Relaxed surfaces of USbO5 (C2/c)

Miller indices refer to the conventional cell with roughly a = 8.8 Å, b = 6.5 Å, c = 7.5 Å, beta = 115.3°. A slab's termination, or an adsorbate's site, needn't be the most stable one. Unless it was free, the lattice is the bulk crystal's, which may come from another functional.

A (11-2) slab with O2H added as an adsorbate (1 H, 32 O, 6 Sb and 6 U atoms, net moment 1 μB), relaxed in r2SCAN+U with the first 14 atoms held:
45
Lattice="5.4669 0 0 0.5548 10.9301 0 0 0 24.6732" pbc="T T F"
O 5.537 5.794 6.614
O 3.246 8.098 6.784
O 2.34 2.76 7.338
Sb 3.966 1.642 7.65
O 2.912 5.518 7.71
U 1.27 4.449 7.846
Sb 4.407 6.856 7.774
O 0.436 8.232 7.792
O 5.178 3.351 7.901
O 3.336 10.667 7.893
U 1.989 9.379 7.97
O 0.717 10.901 8.561
O 5.468 5.883 9.18
O 3.396 7.797 9.198
O 3.811 1.758 9.626
O 1.817 4.027 9.944
O 1.783 9.384 10.308
U 5.333 0.152 10.836
O 1.36 1.499 10.913
O 4.434 9.703 10.907
Sb 2.854 2.756 11.078
Sb 3.148 8.236 11.09
O 4.401 4.062 11.164
O 1.809 6.714 11.248
U 0.387 5.382 11.36
O 4.457 6.992 11.81
O 3.922 1.538 12.189
O 1.918 3.8 12.488
O 2.836 8.598 12.97
O 0.869 10.643 12.95
O 5.693 5.464 13.392
O 3.007 5.709 14.242
O 5.698 8.348 14.171
O 0.462 2.242 14.254
U 4.276 7.08 14.288
U 4.407 1.112 14.351
Sb 1.833 9.615 14.371
Sb 1.692 3.969 14.514
O 3.371 10.887 14.453
O 3.281 2.75 14.77
O 2.743 8.306 15.455
O 0.695 10.695 15.509
O 5.249 6.458 16.025
H 1.511 7.234 16.266
O 0.992 6.522 16.724

A (11-2) slab (30 O, 6 Sb and 6 U atoms), relaxed in r2SCAN+U with the first 14 atoms held:
42
Lattice="5.4669 0 0 0.5548 10.9301 0 0 0 24.6732" pbc="T T F"
O 5.537 5.794 6.614
O 3.246 8.098 6.784
O 2.34 2.76 7.338
Sb 3.966 1.642 7.65
O 2.912 5.518 7.71
U 1.27 4.449 7.846
Sb 4.407 6.856 7.774
O 0.436 8.232 7.792
O 5.178 3.351 7.901
O 3.336 10.667 7.893
U 1.989 9.379 7.97
O 0.717 10.901 8.561
O 5.468 5.883 9.18
O 3.396 7.797 9.198
O 3.814 1.762 9.625
O 1.81 4.019 9.95
O 1.762 9.365 10.304
U 5.336 0.144 10.847
O 1.375 1.48 10.943
O 4.411 9.723 10.879
Sb 2.858 2.754 11.078
Sb 3.146 8.242 11.081
O 4.401 4.076 11.162
O 1.826 6.698 11.267
U 0.392 5.38 11.369
O 4.478 7.017 11.794
O 3.948 1.554 12.182
O 1.93 3.806 12.497
O 2.865 8.62 12.958
O 0.833 10.57 12.959
O 5.652 5.478 13.405
O 0.495 2.175 14.214
U 4.263 7.108 14.227
U 4.441 1.094 14.34
O 2.97 5.669 14.341
O 2.817 0.011 14.408
O 5.881 8.232 14.36
Sb 1.862 9.59 14.404
Sb 1.779 3.969 14.523
O 3.352 2.789 14.816
O 3.013 8.401 15.426
O 0.746 10.694 15.539
